Relaxed structures from a DFT study of the CsCl-type NiAl(110) / 6.9 B atoms per nm² / CsCl-type NiAl(110) junction

They can include metastable forms and reference structures, such as a clean host or a free molecule. Learned potentials proposed many of the starting structures, and made any amorphous part.

The stack (Al53B4Ni53), relaxed in r2SCAN under constraints:
110
Lattice="7.0148 0 0 2.3382 8.267 0 0 0 34" pbc="T T F"
Ni 3.507 0 6.5
Al 5.846 0.827 6.5
Ni 1.169 1.653 6.5
Al 3.507 2.48 6.5
Ni 5.846 3.307 6.5
Al 1.169 4.133 6.5
Ni 3.507 4.96 6.5
Al 5.846 5.787 6.5
Ni 8.184 6.614 6.5
Al 3.507 7.44 6.5
Ni 0 0 8.525
Al 2.338 0.827 8.525
Ni 4.676 1.653 8.525
Al 7.015 2.48 8.525
Ni 2.338 3.307 8.525
Al 4.676 4.133 8.525
Ni 7.015 4.96 8.525
Al 2.338 5.787 8.525
Ni 4.676 6.614 8.525
Al 7.015 7.44 8.525
Ni 1.164 1.664 10.542
Al 3.507 2.473 10.545
Ni 5.852 3.292 10.537
Al 8.182 4.137 10.547
Ni 3.506 4.968 10.521
Al 5.851 5.782 10.536
Ni 8.185 6.621 10.53
Al 5.841 0.825 10.553
Al 3.51 7.447 10.552
Ni 5.846 8.25 10.555
Al 4.69 4.11 12.518
Al 2.315 5.818 12.53
Ni 7.021 0.044 12.583
Al 2.335 0.835 12.558
Ni 4.67 1.636 12.591
Al 6.989 2.491 12.607
Ni 2.332 3.308 12.563
Ni 6.993 4.958 12.572
Ni 4.73 6.609 12.568
Al 7.063 7.425 12.598
Ni 3.55 5.026 14.382
Al 8.141 4.081 14.523
Al 3.561 7.47 14.537
Al 5.836 0.859 14.622
Ni 1.177 1.638 14.64
Al 3.48 2.44 14.604
Ni 5.88 8.258 14.556
Ni 5.656 3.432 14.748
Al 5.907 5.832 14.68
Ni 8.333 6.551 14.785
B 2.457 5.035 16.098
B 3.977 4.06 16.215
Ni 0.072 0.03 16.586
Al 2.423 0.71 16.612
Al 6.916 2.499 16.598
Ni 2.223 3.126 16.624
Ni 4.121 6.177 16.581
Al 7.014 7.569 16.628
Ni 7.41 5.047 16.677
B 5.467 4.352 16.822
B 2.04 6.394 16.981
Al 3.685 2.632 18.452
Al 5.804 5.875 18.542
Al 5.9 0.954 18.609
Ni 1.266 1.695 18.584
Ni 6.053 3.44 18.628
Al 3.528 7.44 18.62
Ni 3.57 0.106 18.68
Al 1.406 4.251 18.663
Ni 8.113 6.756 18.681
Ni 0.07 0.099 20.597
Al 2.403 0.94 20.641
Ni 4.736 1.803 20.589
Al 7.117 2.573 20.639
Ni 2.461 3.397 20.615
Al 4.74 4.265 20.571
Ni 7.068 5.07 20.586
Al 2.416 5.887 20.622
Ni 4.757 6.738 20.637
Al 7.073 7.574 20.691
Al 5.916 0.935 22.637
Ni 5.916 3.412 22.631
Al 1.243 4.24 22.634
Ni 3.589 5.069 22.631
Al 5.92 5.883 22.648
Al 3.566 7.549 22.65
Ni 3.559 0.094 22.671
Ni 1.25 1.772 22.656
Al 3.591 2.584 22.651
Ni 8.253 6.705 22.665
Ni 0.071 0.103 24.666
Al 2.41 0.93 24.666
Ni 4.748 1.757 24.666
Al 7.086 2.583 24.666
Ni 2.41 3.41 24.666
Al 4.748 4.237 24.666
Ni 7.086 5.064 24.666
Al 2.41 5.89 24.666
Ni 4.748 6.717 24.666
Al 7.086 7.544 24.666
Ni 3.579 0.103 26.691
Al 5.917 0.93 26.691
Ni 1.24 1.757 26.691
Al 3.579 2.583 26.691
Ni 5.917 3.41 26.691
Al 1.24 4.237 26.691
Ni 3.579 5.064 26.691
Al 5.917 5.89 26.691
Ni 8.255 6.717 26.691
Al 3.579 7.544 26.691

The stack (Al54B4Ni54), relaxed in r2SCAN under constraints:
112
Lattice="7.0148 0 0 2.3382 8.267 0 0 0 34" pbc="T T F"
Ni 3.507 0 6.5
Al 5.846 0.827 6.5
Ni 1.169 1.653 6.5
Al 3.507 2.48 6.5
Ni 5.846 3.307 6.5
Al 1.169 4.133 6.5
Ni 3.507 4.96 6.5
Al 5.846 5.787 6.5
Ni 8.184 6.614 6.5
Al 3.507 7.44 6.5
Ni 0 0 8.525
Al 2.338 0.827 8.525
Ni 4.676 1.653 8.525
Al 7.015 2.48 8.525
Ni 2.338 3.307 8.525
Al 4.676 4.133 8.525
Ni 7.015 4.96 8.525
Al 2.338 5.787 8.525
Ni 4.676 6.614 8.525
Al 7.015 7.44 8.525
Ni 3.507 0.008 10.525
Al 5.849 0.827 10.544
Ni 5.839 3.307 10.548
Ni 3.511 4.962 10.542
Al 5.847 5.786 10.534
Ni 8.195 6.604 10.528
Al 3.51 7.441 10.545
Ni 1.171 1.659 10.552
Al 3.502 2.485 10.558
Al 1.171 4.128 10.55
Al 7.044 7.424 12.522
Al 2.336 0.819 12.574
Ni 4.669 1.642 12.571
Al 6.988 2.479 12.578
Ni 2.301 3.287 12.621
Al 4.653 4.134 12.579
Ni 7.001 4.958 12.551
Al 2.35 5.772 12.566
Ni 4.698 6.61 12.553
Ni 2.351 8.266 12.572
Al 3.533 7.419 14.537
Al 5.856 0.833 14.62
Al 3.473 2.457 14.581
Ni 5.807 3.333 14.613
Al 8.146 4.164 14.622
Al 5.836 5.785 14.602
Ni 8.203 6.606 14.565
Ni 6.003 8.179 14.554
Ni 1.058 1.728 14.674
Ni 3.444 4.892 14.67
B 2.363 0.674 15.788
Ni 0.332 0.165 16.646
Ni 4.349 1.541 16.645
B 2.062 2.154 16.646
Al 6.768 2.538 16.645
B 2.518 3.785 16.644
Al 4.726 4.283 16.645
Ni 7.066 5.046 16.645
Al 2.422 5.966 16.646
Ni 4.811 7.004 16.645
Al 7.208 7.469 16.646
B 2.365 0.674 17.503
Ni 1.06 1.727 18.616
Ni 3.446 4.892 18.621
Al 5.858 0.832 18.671
Al 3.475 2.456 18.71
Ni 5.809 3.333 18.678
Al 8.148 4.163 18.668
Al 5.838 5.785 18.689
Ni 8.205 6.605 18.726
Ni 6.005 8.179 18.737
Al 3.535 7.418 18.754
Al 2.339 0.818 20.717
Ni 4.672 1.641 20.72
Al 6.992 2.478 20.713
Ni 2.304 3.286 20.67
Al 4.656 4.133 20.712
Ni 7.005 4.957 20.74
Al 2.353 5.771 20.725
Ni 4.702 6.609 20.738
Ni 2.354 8.265 20.719
Al 7.047 7.423 20.769
Al 5.853 0.825 22.746
Ni 1.175 1.657 22.739
Al 3.506 2.483 22.733
Ni 5.843 3.306 22.743
Al 1.175 4.126 22.741
Ni 3.515 4.96 22.748
Al 3.514 7.44 22.746
Ni 3.512 0.006 22.766
Al 5.851 5.784 22.757
Ni 8.199 6.603 22.763
Al 2.344 0.824 24.766
Ni 4.682 1.651 24.766
Al 7.02 2.477 24.766
Ni 2.344 3.304 24.766
Al 4.682 4.131 24.766
Ni 7.02 4.958 24.766
Al 2.344 5.784 24.766
Ni 4.682 6.611 24.766
Al 7.02 7.438 24.766
Ni 2.344 8.264 24.766
Al 5.851 0.824 26.791
Ni 1.175 1.651 26.791
Al 3.513 2.477 26.791
Ni 5.851 3.304 26.791
Al 1.175 4.131 26.791
Ni 3.513 4.958 26.791
Al 5.851 5.784 26.791
Ni 8.189 6.611 26.791
Al 3.513 7.438 26.791
Ni 5.851 8.264 26.791

The stack (Al53B4Ni53), relaxed in r2SCAN under constraints:
110
Lattice="7.0148 0 0 2.3382 8.267 0 0 0 34" pbc="T T F"
Ni 3.507 0 6.5
Al 5.846 0.827 6.5
Ni 1.169 1.653 6.5
Al 3.507 2.48 6.5
Ni 5.846 3.307 6.5
Al 1.169 4.133 6.5
Ni 3.507 4.96 6.5
Al 5.846 5.787 6.5
Ni 8.184 6.614 6.5
Al 3.507 7.44 6.5
Ni 0 0 8.525
Al 2.338 0.827 8.525
Ni 4.676 1.653 8.525
Al 7.015 2.48 8.525
Ni 2.338 3.307 8.525
Al 4.676 4.133 8.525
Ni 7.015 4.96 8.525
Al 2.338 5.787 8.525
Ni 4.676 6.614 8.525
Al 7.015 7.44 8.525
Ni 1.169 1.672 10.547
Al 3.511 2.47 10.546
Ni 5.857 3.288 10.529
Al 8.181 4.139 10.543
Ni 3.506 4.971 10.519
Al 5.847 5.784 10.54
Ni 8.178 6.623 10.522
Al 5.847 0.823 10.568
Al 3.506 7.454 10.559
Ni 5.844 8.246 10.565
Ni 2.329 3.315 12.548
Al 4.704 4.096 12.502
Al 2.301 5.83 12.513
Ni 0.015 0.035 12.628
Al 2.324 0.839 12.569
Ni 4.659 1.618 12.606
Al 6.985 2.49 12.618
Ni 6.991 4.956 12.568
Ni 4.724 6.624 12.581
Al 7.069 7.425 12.609
Ni 3.575 5.056 14.313
Al 8.16 4.097 14.521
Ni 3.526 0 14.562
Al 5.831 0.89 14.64
Al 3.474 2.447 14.591
Ni 1.17 1.655 14.655
Al 5.928 5.872 14.68
Al 3.593 7.458 14.653
Ni 5.638 3.51 14.819
Ni 8.428 6.565 14.826
B 4.004 4.098 16.043
B 2.535 5.104 16.04
Ni 7.045 0.115 16.614
Al 2.432 0.771 16.617
Al 6.915 2.536 16.635
Ni 2.217 3.178 16.636
Ni 7.355 5.076 16.619
Al 7.02 7.581 16.621
B 5.466 4.307 16.835
B 2.164 6.433 16.934
Ni 3.648 4.957 17.86
Al 3.56 2.538 18.549
Al 5.863 5.88 18.528
Al 3.554 7.424 18.546
Al 5.842 0.947 18.606
Ni 1.208 1.662 18.586
Ni 8.166 6.722 18.635
Ni 3.533 0.062 18.676
Ni 5.876 3.434 18.652
Al 1.28 4.184 18.666
Ni 0.049 0.052 20.566
Al 2.354 0.901 20.642
Ni 4.677 1.75 20.604
Al 7.044 2.538 20.63
Al 4.667 4.237 20.573
Ni 7.027 5.032 20.59
Al 2.383 5.848 20.588
Ni 4.728 6.71 20.619
Ni 2.363 3.35 20.664
Al 7.055 7.524 20.664
Al 5.879 0.898 22.627
Ni 5.868 3.38 22.638
Al 8.204 4.212 22.64
Ni 3.54 5.045 22.617
Al 5.876 5.859 22.638
Al 3.53 7.517 22.636
Ni 3.536 0.076 22.662
Ni 1.198 1.733 22.661
Al 3.544 2.556 22.654
Ni 8.213 6.675 22.658
Ni 0.03 0.078 24.662
Al 2.368 0.904 24.662
Ni 4.707 1.731 24.662
Al 7.045 2.558 24.662
Ni 2.368 3.385 24.662
Al 4.707 4.211 24.662
Ni 7.045 5.038 24.662
Al 2.368 5.865 24.662
Ni 4.707 6.691 24.662
Al 7.045 7.518 24.662
Ni 3.538 0.078 26.687
Al 5.876 0.904 26.687
Ni 1.199 1.731 26.687
Al 3.538 2.558 26.687
Ni 5.876 3.385 26.687
Al 1.199 4.211 26.687
Ni 3.538 5.038 26.687
Al 5.876 5.865 26.687
Ni 8.214 6.691 26.687
Al 3.538 7.518 26.687

The stack (Al48B4Ni48), relaxed in r2SCAN under constraints:
100
Lattice="7.0148 0 0 2.3382 8.267 0 0 0 34" pbc="T T F"
Ni 3.507 0 6.5
Al 5.846 0.827 6.5
Ni 1.169 1.653 6.5
Al 3.507 2.48 6.5
Ni 5.846 3.307 6.5
Al 1.169 4.133 6.5
Ni 3.507 4.96 6.5
Al 5.846 5.787 6.5
Ni 8.184 6.614 6.5
Al 3.507 7.44 6.5
Ni 0 0 8.525
Al 2.338 0.827 8.525
Ni 4.676 1.653 8.525
Al 7.015 2.48 8.525
Ni 2.338 3.307 8.525
Al 4.676 4.133 8.525
Ni 7.015 4.96 8.525
Al 2.338 5.787 8.525
Ni 4.676 6.614 8.525
Al 7.015 7.44 8.525
Ni 3.5 0.023 10.529
Al 5.846 0.823 10.519
Ni 3.513 4.994 10.499
Al 5.846 5.796 10.544
Ni 8.188 6.591 10.523
Al 3.503 7.447 10.54
Ni 1.149 1.643 10.55
Al 3.489 2.506 10.574
Ni 5.882 3.308 10.555
Al 1.2 4.103 10.602
Ni 6.969 0.004 12.545
Ni 4.732 1.687 12.506
Al 4.667 4.188 12.499
Al 2.309 5.766 12.549
Al 6.989 7.427 12.512
Al 2.316 0.811 12.557
Ni 7.022 4.953 12.58
Ni 4.618 6.631 12.583
Al 7.062 2.489 12.68
Ni 2.481 3.19 13
B 3.687 1.871 14.182
Ni 8.09 6.626 14.545
Ni 5.785 8.173 14.545
Al 5.826 0.823 14.601
Ni 5.334 3.193 14.592
Ni 3.414 5.103 14.593
Al 5.77 5.72 14.551
Al 3.4 7.539 14.613
Al 8.053 4.167 14.719
Ni 1.626 1.732 14.973
B 3.144 3.219 15.079
B 2.434 0.283 16.256
Ni 4.098 1.765 16.329
Al 6.856 2.587 16.58
Al 4.46 4.223 16.649
Ni 6.81 5.094 16.638
Al 2.176 5.905 16.602
Ni 4.564 6.617 16.561
Al 6.948 7.538 16.564
B 1.969 1.691 17.033
Ni 3.121 0.32 18.246
Al 5.559 1.016 18.511
Al 3.259 7.679 18.483
Al 3.281 2.74 18.59
Ni 5.677 3.507 18.625
Al 8.013 4.328 18.588
Ni 3.34 5.208 18.64
Al 5.66 6.018 18.622
Ni 8.011 6.787 18.611
Ni 0.891 1.889 18.676
Ni 6.782 0.227 20.554
Al 2.134 1.027 20.59
Ni 4.465 1.887 20.598
Ni 2.123 3.514 20.611
Al 4.472 4.355 20.627
Ni 6.815 5.209 20.611
Al 2.128 6.009 20.631
Ni 4.436 6.826 20.6
Al 6.768 7.69 20.559
Al 6.786 2.71 20.654
Ni 3.283 0.218 22.626
Al 5.622 1.045 22.626
Ni 0.945 1.872 22.626
Al 3.283 2.698 22.626
Ni 5.622 3.525 22.626
Al 7.96 4.352 22.626
Ni 3.283 5.178 22.626
Al 5.622 6.005 22.626
Ni 7.96 6.832 22.626
Al 3.283 7.658 22.626
Ni 6.791 0.218 24.651
Al 2.114 1.045 24.651
Ni 4.453 1.872 24.651
Al 6.791 2.698 24.651
Ni 2.114 3.525 24.651
Al 4.453 4.352 24.651
Ni 6.791 5.178 24.651
Al 2.114 6.005 24.651
Ni 4.453 6.832 24.651
Al 6.791 7.658 24.651

The stack (Al53B4Ni53), relaxed in r2SCAN under constraints:
110
Lattice="7.0148 0 0 2.3382 8.267 0 0 0 34" pbc="T T F"
Ni 3.507 0 6.5
Al 5.846 0.827 6.5
Ni 1.169 1.653 6.5
Al 3.507 2.48 6.5
Ni 5.846 3.307 6.5
Al 1.169 4.133 6.5
Ni 3.507 4.96 6.5
Al 5.846 5.787 6.5
Ni 8.184 6.614 6.5
Al 3.507 7.44 6.5
Ni 0 0 8.525
Al 2.338 0.827 8.525
Ni 4.676 1.653 8.525
Al 7.015 2.48 8.525
Ni 2.338 3.307 8.525
Al 4.676 4.133 8.525
Ni 7.015 4.96 8.525
Al 2.338 5.787 8.525
Ni 4.676 6.614 8.525
Al 7.015 7.44 8.525
Al 5.838 0.833 10.541
Ni 5.853 3.3 10.55
Ni 3.52 4.972 10.541
Al 5.859 5.777 10.547
Ni 8.19 6.617 10.516
Al 3.506 7.446 10.538
Ni 5.839 8.263 10.529
Ni 1.157 1.664 10.552
Al 3.506 2.486 10.554
Al 1.175 4.134 10.558
Ni 7.005 0.029 12.547
Al 2.322 5.79 12.549
Ni 4.675 6.607 12.545
Al 7.032 7.425 12.529
Al 2.321 0.852 12.555
Ni 4.679 1.651 12.574
Al 7.033 2.481 12.642
Ni 2.352 3.321 12.595
Al 4.697 4.13 12.573
Ni 7.033 4.932 12.6
Al 3.442 7.414 14.501
Ni 5.815 8.222 14.457
Al 5.842 0.874 14.588
Al 3.532 2.519 14.605
Ni 3.503 4.993 14.568
Al 5.832 5.81 14.581
Ni 8.154 6.623 14.595
Ni 5.822 3.362 14.686
Al 1.19 4.11 14.657
Ni 1.31 1.524 14.856
B 3.039 0.867 16.149
Ni 4.643 7.003 16.544
Al 4.606 4.295 16.629
Ni 6.979 5.063 16.623
Al 2.343 5.788 16.601
Al 6.986 7.54 16.607
Ni 9.252 8.24 16.551
Ni 4.717 1.839 16.71
Al 7.046 2.578 16.672
B 1.594 0.892 16.983
B 2.943 1.756 17.608
Al 5.851 0.938 18.644
Ni 5.715 3.415 18.613
Al 8.184 4.268 18.604
Al 5.825 5.985 18.604
Ni 8.209 6.707 18.588
Al 3.516 7.565 18.631
Ni 1.294 1.855 18.719
Ni 3.518 5.023 18.671
B 3.643 2.795 18.822
Ni 2.445 3.403 20.52
Ni 0.063 0.181 20.614
Al 2.42 0.951 20.624
Ni 4.684 1.876 20.57
Al 7.046 2.67 20.64
Ni 7.018 5.162 20.613
Al 2.34 5.935 20.641
Ni 4.671 6.754 20.647
Al 7.033 7.621 20.584
Al 4.718 4.305 20.657
Ni 3.548 0.162 22.638
Al 5.876 0.998 22.628
Al 3.539 2.648 22.644
Al 8.226 4.296 22.621
Ni 3.538 5.131 22.649
Ni 1.207 1.821 22.655
Ni 5.884 3.472 22.655
Al 5.881 5.956 22.654
Ni 8.209 6.79 22.653
Al 3.532 7.609 22.656
Ni 7.047 0.165 24.664
Al 2.371 0.992 24.664
Ni 4.709 1.819 24.664
Al 7.047 2.645 24.664
Ni 2.371 3.472 24.664
Al 4.709 4.299 24.664
Ni 7.047 5.126 24.664
Al 2.371 5.952 24.664
Ni 4.709 6.779 24.664
Al 7.047 7.606 24.664
Ni 3.54 0.165 26.689
Al 5.878 0.992 26.689
Ni 1.201 1.819 26.689
Al 3.54 2.645 26.689
Ni 5.878 3.472 26.689
Al 8.216 4.299 26.689
Ni 3.54 5.126 26.689
Al 5.878 5.952 26.689
Ni 8.216 6.779 26.689
Al 3.54 7.606 26.689

The stack (Al48B4Ni48), relaxed in r2SCAN under constraints:
100
Lattice="7.0148 0 0 2.3382 8.267 0 0 0 34" pbc="T T F"
Ni 3.507 0 6.5
Al 5.846 0.827 6.5
Ni 1.169 1.653 6.5
Al 3.507 2.48 6.5
Ni 5.846 3.307 6.5
Al 1.169 4.133 6.5
Ni 3.507 4.96 6.5
Al 5.846 5.787 6.5
Ni 8.184 6.614 6.5
Al 3.507 7.44 6.5
Ni 0 0 8.525
Al 2.338 0.827 8.525
Ni 4.676 1.653 8.525
Al 7.015 2.48 8.525
Ni 2.338 3.307 8.525
Al 4.676 4.133 8.525
Ni 7.015 4.96 8.525
Al 2.338 5.787 8.525
Ni 4.676 6.614 8.525
Al 7.015 7.44 8.525
Al 5.86 0.825 10.53
Al 8.156 4.151 10.488
Al 5.835 5.807 10.541
Ni 8.194 6.627 10.524
Al 3.531 7.442 10.529
Ni 3.527 0.031 10.598
Ni 1.18 1.665 10.555
Al 3.518 2.487 10.563
Ni 5.824 3.317 10.564
Ni 3.515 4.954 10.557
Ni 2.177 3.368 12.489
Ni 7.024 4.941 12.494
Ni 2.342 8.184 12.526
Al 2.312 0.877 12.632
Ni 4.783 1.564 12.595
Al 6.986 2.436 12.58
Al 4.689 4.221 12.62
Al 2.348 5.754 12.551
Ni 4.682 6.742 12.572
Al 7.018 7.359 12.614
B 3.47 2.591 13.727
B 5.518 7.74 14.426
B 3.765 1.087 14.516
Al 6.075 0.652 14.556
Ni 5.501 3.028 14.614
Al 7.836 4.01 14.593
Ni 3.206 4.434 14.614
Ni 5.725 5.774 14.643
Ni 8.212 6.42 14.574
Al 3.495 7.017 14.716
B 3.433 2.528 15.428
Al 2.218 0.688 16.469
Ni 4.67 1.369 16.49
Al 6.794 7.173 16.472
Al 6.899 2.322 16.587
Al 4.589 4.183 16.585
Al 2.22 5.627 16.645
Ni 9.225 8.073 16.595
Ni 2.109 3.241 16.668
Ni 6.922 4.762 16.68
Al 3.444 7.274 18.542
Ni 5.778 8.162 18.522
Al 5.759 0.693 18.594
Ni 1.09 1.484 18.555
Al 3.415 2.338 18.562
Ni 5.708 3.191 18.597
Ni 3.381 4.792 18.65
Al 5.718 5.676 18.597
Ni 8.065 6.499 18.598
Al 8.042 3.993 18.673
Al 2.232 0.677 20.594
Ni 4.563 1.506 20.597
Al 6.906 2.333 20.606
Ni 2.238 3.162 20.625
Al 4.569 3.987 20.632
Ni 6.892 4.834 20.647
Al 2.213 5.652 20.627
Ni 4.547 6.467 20.609
Al 6.895 7.308 20.609
Ni 9.253 8.12 20.604
Al 5.726 0.681 22.634
Ni 1.05 1.508 22.634
Al 3.388 2.334 22.634
Ni 5.726 3.161 22.634
Al 8.064 3.988 22.634
Ni 3.388 4.814 22.634
Al 5.726 5.641 22.634
Ni 8.064 6.468 22.634
Al 3.388 7.294 22.634
Ni 5.726 8.121 22.634
Al 2.219 0.681 24.659
Ni 4.557 1.508 24.659
Al 6.895 2.334 24.659
Ni 2.219 3.161 24.659
Al 4.557 3.988 24.659
Ni 6.895 4.814 24.659
Al 2.219 5.641 24.659
Ni 4.557 6.468 24.659
Al 6.895 7.294 24.659
Ni 9.234 8.121 24.659

The stack (Al49B4Ni49), relaxed in r2SCAN under constraints:
102
Lattice="7.0148 0 0 2.3382 8.267 0 0 0 34" pbc="T T F"
Ni 3.507 0 6.5
Al 5.846 0.827 6.5
Ni 1.169 1.653 6.5
Al 3.507 2.48 6.5
Ni 5.846 3.307 6.5
Al 1.169 4.133 6.5
Ni 3.507 4.96 6.5
Al 5.846 5.787 6.5
Ni 8.184 6.614 6.5
Al 3.507 7.44 6.5
Ni 0 0 8.525
Al 2.338 0.827 8.525
Ni 4.676 1.653 8.525
Al 7.015 2.48 8.525
Ni 2.338 3.307 8.525
Al 4.676 4.133 8.525
Ni 7.015 4.96 8.525
Al 2.338 5.787 8.525
Ni 4.676 6.614 8.525
Al 7.015 7.44 8.525
Ni 3.505 0.01 10.541
Al 5.847 0.829 10.54
Ni 1.177 1.652 10.542
Ni 5.851 3.305 10.545
Ni 3.507 4.963 10.54
Al 5.844 5.791 10.545
Ni 8.177 6.606 10.531
Al 3.507 7.444 10.538
Al 3.509 2.487 10.56
Al 1.177 4.129 10.555
Ni 0.006 0.002 12.545
Al 2.346 0.849 12.586
Ni 4.714 1.672 12.573
Al 7.068 2.466 12.567
Ni 2.367 3.339 12.629
Al 4.685 4.153 12.568
Ni 7.015 4.962 12.565
Al 2.329 5.802 12.566
Ni 4.656 6.633 12.559
Al 7.016 7.456 12.552
Al 5.83 5.83 14.526
Ni 3.536 0.034 14.575
Al 5.872 0.819 14.606
Al 3.562 2.524 14.6
Ni 5.957 3.239 14.557
Ni 8.148 6.619 14.594
Al 3.488 7.461 14.591
Al 8.165 4.136 14.652
Ni 3.396 5.038 14.667
Ni 1.281 1.694 14.753
B 4.848 4.27 15.807
Ni 4.56 1.6 16.649
B 2.266 2.677 16.647
Ni 6.659 4.857 16.65
Al 2.103 5.831 16.649
Ni 4.569 6.332 16.647
Al 6.932 7.396 16.65
Ni 9.28 8.231 16.647
Al 2.31 0.517 16.651
Al 6.974 2.437 16.651
B 3.378 3.954 16.651
B 4.85 4.266 17.494
Ni 1.28 1.693 18.551
Al 8.169 4.135 18.642
Ni 3.4 5.037 18.635
Ni 3.539 0.039 18.728
Al 5.875 0.818 18.69
Al 3.561 2.525 18.698
Ni 5.958 3.241 18.75
Ni 8.151 6.616 18.705
Al 3.49 7.461 18.704
Al 5.832 5.832 18.769
Al 2.35 0.849 20.715
Ni 4.714 1.675 20.728
Al 7.072 2.465 20.733
Ni 2.369 3.338 20.679
Al 4.689 4.153 20.73
Ni 7.021 4.959 20.735
Al 2.334 5.801 20.73
Ni 4.663 6.631 20.738
Al 7.021 7.456 20.742
Ni 0.011 0.002 20.751
Ni 3.517 0.005 22.748
Al 5.856 0.831 22.748
Ni 1.179 1.658 22.748
Al 3.517 2.485 22.748
Ni 5.856 3.311 22.748
Al 1.179 4.138 22.748
Ni 3.517 4.965 22.748
Al 5.856 5.791 22.748
Ni 8.194 6.618 22.748
Al 3.517 7.445 22.748
Ni 0.01 0.005 24.773
Al 2.348 0.831 24.773
Ni 4.687 1.658 24.773
Al 7.025 2.485 24.773
Ni 2.348 3.311 24.773
Al 4.687 4.138 24.773
Ni 7.025 4.965 24.773
Al 2.348 5.791 24.773
Ni 4.687 6.618 24.773
Al 7.025 7.445 24.773

The stack (Al53B4Ni53), relaxed in r2SCAN under constraints:
110
Lattice="7.0148 0 0 2.3382 8.267 0 0 0 34" pbc="T T F"
Ni 3.507 0 6.5
Al 5.846 0.827 6.5
Ni 1.169 1.653 6.5
Al 3.507 2.48 6.5
Ni 5.846 3.307 6.5
Al 1.169 4.133 6.5
Ni 3.507 4.96 6.5
Al 5.846 5.787 6.5
Ni 8.184 6.614 6.5
Al 3.507 7.44 6.5
Ni 0 0 8.525
Al 2.338 0.827 8.525
Ni 4.676 1.653 8.525
Al 7.015 2.48 8.525
Ni 2.338 3.307 8.525
Al 4.676 4.133 8.525
Ni 7.015 4.96 8.525
Al 2.338 5.787 8.525
Ni 4.676 6.614 8.525
Al 7.015 7.44 8.525
Al 5.849 0.827 10.542
Al 3.51 2.477 10.536
Al 1.172 4.129 10.548
Ni 3.512 4.957 10.547
Al 5.849 5.787 10.542
Ni 8.184 6.624 10.544
Al 3.507 7.442 10.529
Ni 3.51 0.001 10.553
Ni 1.173 1.648 10.559
Ni 5.848 3.298 10.55
Al 2.334 5.771 12.543
Ni 4.651 6.627 12.544
Al 2.345 0.825 12.595
Ni 4.692 1.676 12.562
Al 7.044 2.473 12.582
Ni 2.382 3.289 12.576
Al 4.691 4.142 12.565
Ni 7.007 4.962 12.565
Al 6.988 7.456 12.591
Ni 2.343 8.249 12.558
Al 5.892 0.841 14.524
Al 8.158 4.095 14.529
Al 5.846 5.809 14.542
Ni 8.232 6.624 14.543
Al 3.506 2.431 14.616
Ni 5.832 3.302 14.623
Ni 3.478 4.933 14.568
Al 3.561 7.432 14.602
B 1.294 1.541 16.227
B 6.934 2.648 16.426
Al 6.975 7.446 16.446
Ni 6.979 4.821 16.539
Ni 6.964 0.066 16.557
Ni 4.961 1.699 16.556
Ni 2.101 3.321 16.579
Al 4.602 4.088 16.569
Al 2.299 5.784 16.568
Ni 4.734 6.453 16.584
B 1.97 0.084 16.73
B 2.955 1.474 16.701
Ni 3.408 0.083 18.278
Ni 1.228 1.621 18.374
Ni 5.994 3.208 18.382
Ni 8.147 6.645 18.541
Al 5.842 0.799 18.626
Al 3.593 2.526 18.6
Al 1.179 4.168 18.624
Ni 3.497 4.961 18.57
Al 5.857 5.755 18.59
Al 3.475 7.379 18.611
Al 2.354 0.816 20.52
Al 7.055 2.469 20.53
Al 6.986 7.446 20.547
Ni 4.697 1.65 20.619
Ni 2.393 3.308 20.584
Al 4.723 4.114 20.56
Ni 7.016 4.962 20.603
Al 2.328 5.784 20.594
Ni 4.663 6.583 20.611
Ni 2.345 8.262 20.612
Al 5.858 0.816 22.606
Ni 1.183 1.638 22.577
Al 3.519 2.468 22.605
Ni 5.869 3.295 22.594
Al 1.187 4.117 22.596
Ni 3.524 4.949 22.61
Al 5.857 5.777 22.607
Ni 8.187 6.604 22.613
Al 3.517 7.431 22.607
Ni 5.851 8.255 22.588
Al 2.353 0.814 24.616
Ni 4.691 1.64 24.616
Al 7.029 2.467 24.616
Ni 2.353 3.294 24.616
Al 4.691 4.12 24.616
Ni 7.029 4.947 24.616
Al 2.353 5.774 24.616
Ni 4.691 6.6 24.616
Al 7.029 7.427 24.616
Ni 2.353 8.254 24.616
Al 5.86 0.814 26.64
Ni 1.183 1.64 26.64
Al 3.522 2.467 26.64
Ni 5.86 3.294 26.64
Al 1.183 4.12 26.64
Ni 3.522 4.947 26.64
Al 5.86 5.774 26.64
Ni 8.198 6.6 26.64
Al 3.522 7.427 26.64
Ni 5.86 8.254 26.64
